Crystal record: Sn6As2PSe6 (C2/m)

Sn6As2PSe6 was derived from Ti2PSe2 (R-3m; itself a constructed crystal) by replacing Ti by Sn, then replacing 66.7% of the P by As in an ordered pattern.

The geometry is from rev-vdW-DF2 (VASP, 450 eV cutoff) under symmetry constraints.

Computing times, on virtual CPUs of a shared AMD EPYC server
Method | k-points | One run
rev-vdW-DF2 (VASP) | 5×5×3 | 2.9 min on 8 CPUs
One run is the wall time to compute the 15-atom cell from scratch, at fixed geometry with those k-points, plus any analysis of its bands, orbitals and charges, which differs between methods.

The formation energy's elemental references include orthorhombic P. The density of states is a broadened average over interpolated bands, and can be 20% or more from the value at the Fermi level itself.

The crystal is monoclinic (C2/m). Its primitive cell in POSCAR format:
Sn6As2PSe6
1.0
0 6.8592 0.0005
-5.9381 -3.4296 -0.0002
0 2.2871 9.2634
P As Sn Se
1 2 6 6
Direct
0 0 0
0.3333 0.6666 0
0.6667 0.3335 0
0.3876 0 0.8185
0.7335 0.673 0.8184
0.0605 0.327 0.8184
0.2665 0.327 0.1816
0.6124 0 0.1815
0.9395 0.673 0.1816
0.5496 0.6661 0.3492
0.8835 0.3339 0.3492
0.2175 0 0.3492
0.1165 0.6661 0.6508
0.4504 0.3339 0.6508
0.7825 0 0.6508

Property | rev-vdW-DF2
Formation energy (eV/atom) | −0.243
Volume per atom (Å³) | 25.15
Density of states within 0.4 eV of E_F (states/eV per atom) | 0.29

It has no band gap in rev-vdW-DF2, and the states at the Fermi level are mainly Se p and Sn s.